Relaxed crystal structures

Li4ZrS4 (C2/m), relaxed in r2SCAN:
{"group": "C2/m", "cell": {"a": 12.432, "b": 3.734, "c": 9.202, "beta": 125.83}, "sites": [["Li", "4i", 0.2072, 0, 0.8165], ["Li", "4i", 0.3499, 0, 0.6232], ["Zr", "2a", 0, 0, 0], ["S", "4i", 0.2301, 0, 0.2992], ["S", "4i", 0.423, 0, 0.1166]]}

LiAuS (Fddd), relaxed in r2SCAN:
{"group": "Fddd", "origin": 2, "cell": {"a": 9.048, "b": 8.988, "c": 11.247}, "sites": [["Li", "16g", 0.125, 0.125, 0.4766], ["Au", "16c", 0, 0, 0], ["S", "16f", 0.125, 0.8377, 0.125]]}

Li2PtS3 (C2/m), relaxed in r2SCAN:
{"group": "C2/m", "cell": {"a": 6.21, "b": 10.739, "c": 6.284, "beta": 108.95}, "sites": [["Pt", "4g", 0, 0.1667, 0], ["Li", "2b", 0, 0.5, 0], ["Li", "2c", 0, 0, 0.5], ["Li", "4h", 0, 0.6694, 0.5], ["S", "4i", 0.2154, 0, 0.2258], ["S", "8j", 0.2518, 0.3207, 0.2223]]}

LiInS2 (R-3m), relaxed in r2SCAN:
{"group": "R-3m", "cell": {"a": 3.75, "c": 18.538}, "sites": [["Li", "3a", 0, 0, 0], ["In", "3b", 0, 0, 0.5], ["S", "6c", 0, 0, 0.2474]]}

LiTlS2 (Pna21), relaxed in r2SCAN:
{"group": "Pna2_1", "cell": {"a": 7.057, "b": 8.145, "c": 6.638}, "sites": [["Li", "4a", 0.0857, 0.6243, 0], ["Tl", "4a", 0.0837, 0.125, 0.0017], ["S", "4a", 0.0863, 0.1333, 0.3862], ["S", "4a", 0.0787, 0.6176, 0.3682]]}

LiInS2 (P-4m2), relaxed in r2SCAN:
{"group": "P-4m2", "cell": {"a": 3.968, "c": 5.762}, "sites": [["In", "1a", 0, 0, 0], ["Li", "1c", 0.5, 0.5, 0.5], ["S", "2g", 0, 0.5, 0.2577]]}

LiInS2 (Cm), relaxed in r2SCAN:
{"group": "Cm", "cell": {"a": 26.276, "b": 3.982, "c": 7.003, "beta": 95.79}, "sites": [["In", "2a", 0, 0, 0], ["In", "2a", 0.1236, 0, 0.3638], ["In", "2a", 0.2479, 0, 0.7319], ["In", "2a", 0.3718, 0, 0.1339], ["Li", "2a", 0.4941, 0, 0.4877], ["Li", "2a", 0.6222, 0, 0.8612], ["Li", "2a", 0.7478, 0, 0.2348], ["Li", "2a", 0.8735, 0, 0.5929], ["S", "2a", 0.5283, 0, 0.83], ["S", "2a", 0.6549, 0, 0.1993], ["S", "2a", 0.78, 0, 0.5728], ["S", "2a", 0.9033, 0, 0.9497], ["S", "2a", 0.029, 0, 0.3444], ["S", "2a", 0.1529, 0, 0.7108], ["S", "2a", 0.2774, 0, 0.0794], ["S", "2a", 0.404, 0, 0.4628]]}

LiInS2 (Cm), relaxed in r2SCAN:
{"group": "Cm", "cell": {"a": 53.787, "b": 3.975, "c": 7, "beta": 103.59}, "sites": [["In", "2a", 0, 0, 0], ["In", "2a", 0.062, 0, 0.4276], ["In", "2a", 0.1241, 0, 0.8637], ["In", "2a", 0.1866, 0, 0.2977], ["In", "2a", 0.249, 0, 0.7326], ["In", "2a", 0.3114, 0, 0.1677], ["In", "2a", 0.3739, 0, 0.5993], ["In", "2a", 0.4358, 0, 0.0669], ["Li", "2a", 0.4972, 0, 0.4848], ["Li", "2a", 0.5612, 0, 0.925], ["Li", "2a", 0.6242, 0, 0.3626], ["Li", "2a", 0.6865, 0, 0.7972], ["Li", "2a", 0.749, 0, 0.2323], ["Li", "2a", 0.8115, 0, 0.6671], ["Li", "2a", 0.8738, 0, 0.1033], ["Li", "2a", 0.9368, 0, 0.5268], ["S", "2a", 0.5143, 0, 0.8448], ["S", "2a", 0.5777, 0, 0.2797], ["S", "2a", 0.64, 0, 0.7173], ["S", "2a", 0.7026, 0, 0.1515], ["S", "2a", 0.765, 0, 0.5867], ["S", "2a", 0.8274, 0, 0.0218], ["S", "2a", 0.8902, 0, 0.4578], ["S", "2a", 0.9517, 0, 0.8991], ["S", "2a", 0.0147, 0, 0.3597], ["S", "2a", 0.0767, 0, 0.7905], ["S", "2a", 0.1392, 0, 0.2263], ["S", "2a", 0.2016, 0, 0.6604], ["S", "2a", 0.264, 0, 0.0953], ["S", "2a", 0.3265, 0, 0.5302], ["S", "2a", 0.3887, 0, 0.9627], ["S", "2a", 0.4521, 0, 0.4125]]}

LiInS2 (Pm), relaxed in r2SCAN:
{"group": "Pm", "cell": {"a": 26.279, "b": 3.979, "c": 7.004, "beta": 95.9}, "sites": [["In", "1a", 0, 0, 0], ["In", "1a", 0.1246, 0, 0.3712], ["In", "1a", 0.2495, 0, 0.7376], ["In", "1a", 0.3733, 0, 0.1424], ["In", "1b", 0.5011, 0.5, 0.0392], ["In", "1a", 0.6263, 0, 0.8963], ["In", "1a", 0.751, 0, 0.2579], ["In", "1a", 0.8749, 0, 0.631], ["Li", "1b", -0.0004, 0.5, 0.4994], ["Li", "1b", 0.1247, 0.5, 0.8702], ["Li", "1b", 0.2494, 0.5, 0.2418], ["Li", "1b", 0.3752, 0.5, 0.599], ["Li", "1a", 0.4961, 0, 0.4839], ["Li", "1b", 0.6223, 0.5, 0.3851], ["Li", "1b", 0.749, 0.5, 0.7567], ["Li", "1b", 0.8752, 0.5, 0.1293], ["S", "1b", 0.0317, 0.5, 0.8374], ["S", "1b", 0.1564, 0.5, 0.2087], ["S", "1b", 0.2818, 0.5, 0.5796], ["S", "1b", 0.4053, 0.5, 0.956], ["S", "1b", 0.5328, 0.5, 0.3662], ["S", "1b", 0.655, 0.5, 0.7277], ["S", "1b", 0.7823, 0.5, 0.0939], ["S", "1b", 0.9065, 0.5, 0.468], ["S", "1a", 0.0296, 0, 0.3472], ["S", "1a", 0.1546, 0, 0.7179], ["S", "1a", 0.279, 0, 0.0854], ["S", "1a", 0.4052, 0, 0.4711], ["S", "1a", 0.5292, 0, 0.8481], ["S", "1a", 0.6564, 0, 0.2401], ["S", "1a", 0.7799, 0, 0.6058], ["S", "1a", 0.9051, 0, 0.9775]]}

LiInS2 (Cm), relaxed in r2SCANh:
{"group": "Cm", "cell": {"a": 26.234, "b": 3.975, "c": 6.99, "beta": 95.8}, "sites": [["In", "2a", 0, 0, 0], ["In", "2a", 0.1236, 0, 0.3636], ["In", "2a", 0.2479, 0, 0.7315], ["In", "2a", 0.3718, 0, 0.1335], ["Li", "2a", 0.4941, 0, 0.4877], ["Li", "2a", 0.6222, 0, 0.8611], ["Li", "2a", 0.7478, 0, 0.2343], ["Li", "2a", 0.8734, 0, 0.5925], ["S", "2a", 0.5282, 0, 0.8304], ["S", "2a", 0.6548, 0, 0.1996], ["S", "2a", 0.7799, 0, 0.5728], ["S", "2a", 0.9034, 0, 0.9502], ["S", "2a", 0.0291, 0, 0.3439], ["S", "2a", 0.153, 0, 0.7103], ["S", "2a", 0.2776, 0, 0.0785], ["S", "2a", 0.4039, 0, 0.4622]]}

LiInS2 (Pm), relaxed in r2SCAN:
{"group": "Pm", "cell": {"a": 23.398, "b": 3.981, "c": 7.004, "beta": 102.18}, "sites": [["In", "1a", 0, 0, 0], ["In", "1a", 0.1426, 0, 0.4196], ["In", "1a", 0.2841, 0, 0.8768], ["In", "1b", 0.43, 0.5, 0.827], ["In", "1a", 0.5732, 0, 0.7376], ["In", "1a", 0.7156, 0, 0.1521], ["In", "1a", 0.8572, 0, 0.5775], ["Li", "1b", -0.0002, 0.5, 0.4989], ["Li", "1b", 0.1424, 0.5, 0.9235], ["Li", "1b", 0.2861, 0.5, 0.334], ["Li", "1a", 0.4244, 0, 0.2698], ["Li", "1b", 0.5685, 0.5, 0.2244], ["Li", "1b", 0.7134, 0.5, 0.6499], ["Li", "1b", 0.8575, 0.5, 0.0761], ["S", "1b", 0.0362, 0.5, 0.8505], ["S", "1b", 0.1794, 0.5, 0.275], ["S", "1b", 0.3205, 0.5, 0.7039], ["S", "1b", 0.4661, 0.5, 0.1674], ["S", "1b", 0.6059, 0.5, 0.581], ["S", "1b", 0.7513, 0.5, 0.0012], ["S", "1b", 0.8933, 0.5, 0.4279], ["S", "1a", 0.034, 0, 0.3594], ["S", "1a", 0.1763, 0, 0.7799], ["S", "1a", 0.3204, 0, 0.2191], ["S", "1a", 0.4622, 0, 0.6481], ["S", "1a", 0.6074, 0, 0.094], ["S", "1a", 0.7486, 0, 0.5121], ["S", "1a", 0.8915, 0, 0.9368]]}
